Relaxed surfaces of TaNb2C2 (Immm)

Miller indices refer to the conventional cell with roughly a = 3.1 Å, b = 4.4 Å, c = 9.4 Å. A slab's termination, or an adsorbate's site, needn't be the most stable one. Unless it was free, the lattice is the bulk crystal's, which may come from another functional.

A (103) slab (8 C, 8 Nb and 4 Ta atoms), relaxed in RPBE:
20
Lattice="4.5135 0 0 -2.2568 6.6537 0 0 0 21.6903" pbc="T T F"
C 2.257 2.217 7.411
C 2.257 6.557 7.373
Nb 2.257 0.094 7.608
Nb 0 2.083 7.643
Ta 2.257 4.366 7.704
C 2.257 0 9.732
Nb 2.257 6.651 9.676
Ta 2.257 2.192 9.78
C 2.257 4.434 9.751
Nb 0 4.474 9.798
Ta 2.257 0.043 11.91
Nb 2.257 4.416 11.892
C 0 4.455 11.94
Nb 0 2.239 12.015
C 2.257 2.236 11.958
Nb 0 0.153 14.047
Ta 0 4.523 13.986
Nb 2.257 2.141 14.082
C 2.257 0.019 14.279
C 0 2.332 14.317

A (103) slab with OH added as an adsorbate (16 C, 1 H, 16 Nb, 1 O and 8 Ta atoms), relaxed in RPBE with the first 20 atoms held:
42
Lattice="2.2568 6.6537 0 -9.0271 0 0 0 0 21.6903" pbc="T T F"
C -6.77 6.557 6.123
C -2.257 6.557 6.123
C -6.77 2.217 6.161
C -2.257 2.217 6.161
Nb -6.77 0.094 6.358
Nb -2.257 0.094 6.358
Nb -4.514 2.083 6.393
Nb 0 2.083 6.393
Ta -6.77 4.366 6.454
Ta -2.257 4.366 6.454
Nb -6.77 6.651 8.426
Nb -2.257 6.651 8.426
C -6.77 0 8.482
C -2.257 0 8.482
Ta -6.77 2.192 8.53
Ta -2.257 2.192 8.53
C -6.77 4.434 8.501
C -2.257 4.434 8.501
Nb -4.514 4.474 8.548
Nb 0 4.474 8.548
Nb -6.771 4.42 10.642
Ta -6.746 0.043 10.663
Ta -2.283 0.034 10.661
C -6.766 2.236 10.71
C -2.26 2.234 10.692
Nb -2.243 4.422 10.654
C -4.505 4.455 10.683
C 0.006 4.459 10.717
Nb -4.516 2.254 10.752
Nb 0.009 2.262 10.759
Nb 0.007 0.14 12.749
Ta -4.55 4.521 12.726
Nb -6.769 2.126 12.829
Nb -2.275 2.119 12.788
Ta -0.143 4.526 12.821
C -2.18 0.066 12.93
Nb -4.503 0.095 12.982
C -0.012 2.316 13.048
C -4.515 6.65 13.033
C -4.524 2.311 13.073
O -1.479 5.23 14.416
H -2.142 4.584 14.716

A (103) slab with OH added as an adsorbate (16 C, 1 H, 16 Nb, 1 O and 8 Ta atoms), relaxed in RPBE with the first 20 atoms held:
42
Lattice="2.2568 6.6537 0 -9.0271 0 0 0 0 21.6903" pbc="T T F"
C -6.77 6.557 6.123
C -2.257 6.557 6.123
C -6.77 2.217 6.161
C -2.257 2.217 6.161
Nb -6.77 0.094 6.358
Nb -2.257 0.094 6.358
Nb -4.514 2.083 6.393
Nb 0 2.083 6.393
Ta -6.77 4.366 6.454
Ta -2.257 4.366 6.454
Nb -6.77 6.651 8.426
Nb -2.257 6.651 8.426
C -6.77 0 8.482
C -2.257 0 8.482
Ta -6.77 2.192 8.53
Ta -2.257 2.192 8.53
C -6.77 4.434 8.501
C -2.257 4.434 8.501
Nb -4.514 4.474 8.548
Nb 0 4.474 8.548
Nb -2.258 4.424 10.636
Ta -6.807 0.041 10.659
Ta -2.226 0.035 10.669
C -6.781 2.229 10.703
Nb -4.514 2.224 10.742
C -2.252 2.237 10.703
Nb -6.781 4.415 10.655
C -4.52 4.451 10.676
C -0.006 4.463 10.722
Nb -0.007 2.28 10.77
Nb -4.517 0.131 12.74
Ta -4.505 4.503 12.71
Nb -6.775 2.104 12.814
Nb -2.243 2.151 12.809
Ta 0.156 4.545 12.817
C -2.319 0.08 12.965
Nb -0.011 0.107 12.966
C -4.513 2.314 13.035
C -4.505 6.64 13.024
C 0.014 2.304 13.066
O 1.659 5.047 14.352
H 1.201 5.424 15.128

A (103) slab with OH added as an adsorbate (16 C, 1 H, 16 Nb, 1 O and 8 Ta atoms), relaxed in RPBE with the first 20 atoms held:
42
Lattice="2.2568 6.6537 0 -9.0271 0 0 0 0 21.6903" pbc="T T F"
C -6.77 6.557 6.123
C -2.257 6.557 6.123
C -6.77 2.217 6.161
C -2.257 2.217 6.161
Nb -6.77 0.094 6.358
Nb -2.257 0.094 6.358
Nb -4.514 2.083 6.393
Nb 0 2.083 6.393
Ta -6.77 4.366 6.454
Ta -2.257 4.366 6.454
Nb -6.77 6.651 8.426
Nb -2.257 6.651 8.426
C -6.77 0 8.482
C -2.257 0 8.482
Ta -6.77 2.192 8.53
Ta -2.257 2.192 8.53
C -6.77 4.434 8.501
C -2.257 4.434 8.501
Nb -4.514 4.474 8.548
Nb 0 4.474 8.548
Nb -6.771 4.426 10.631
Nb -2.258 4.409 10.63
Ta -6.745 0.039 10.673
Ta -2.286 0.034 10.663
C -6.767 2.24 10.71
C -2.261 2.225 10.703
C -4.516 4.463 10.717
C 0.001 4.45 10.7
Nb 0.007 2.237 10.756
Nb -4.52 2.267 10.764
Nb 0.01 0.104 12.742
Ta -0.142 4.512 12.74
Nb -2.259 2.108 12.817
Nb -6.768 2.159 12.819
Ta -4.323 4.542 12.776
Nb -4.527 0.146 12.925
C -2.236 0.014 13.019
C -6.794 0.053 13.02
C -0.006 2.299 13.031
C -4.509 2.319 13.063
O -2.357 4.756 14.056
H -2.418 4.858 15.026

A (103) slab with OH added as an adsorbate (16 C, 1 H, 16 Nb, 1 O and 8 Ta atoms), relaxed in RPBE with the first 20 atoms held:
42
Lattice="2.2568 6.6537 0 -9.0271 0 0 0 0 21.6903" pbc="T T F"
C -6.77 6.557 6.123
C -2.257 6.557 6.123
C -6.77 2.217 6.161
C -2.257 2.217 6.161
Nb -6.77 0.094 6.358
Nb -2.257 0.094 6.358
Nb -4.514 2.083 6.393
Nb 0 2.083 6.393
Ta -6.77 4.366 6.454
Ta -2.257 4.366 6.454
Nb -6.77 6.651 8.426
Nb -2.257 6.651 8.426
C -6.77 0 8.482
C -2.257 0 8.482
Ta -6.77 2.192 8.53
Ta -2.257 2.192 8.53
C -6.77 4.434 8.501
C -2.257 4.434 8.501
Nb -4.514 4.474 8.548
Nb 0 4.474 8.548
Ta -6.778 0.043 10.651
Ta -2.25 0.022 10.671
C -6.776 2.237 10.705
Nb -4.517 2.232 10.741
C -2.253 2.229 10.698
Nb 0.003 2.273 10.748
Nb -6.799 4.421 10.653
Nb -2.228 4.416 10.653
C -4.512 4.453 10.676
C -0.001 4.459 10.729
Ta -4.516 4.518 12.709
Nb -0.01 0.133 12.761
Nb -4.507 0.157 12.754
Nb -6.773 2.125 12.818
Nb -2.257 2.138 12.806
C -6.772 0.005 13.013
C -2.256 0.056 12.99
C 0 2.251 13.002
Ta -0.002 4.483 12.973
C -4.516 2.327 13.052
O -0.025 4.489 14.957
H -0.022 5.335 15.429
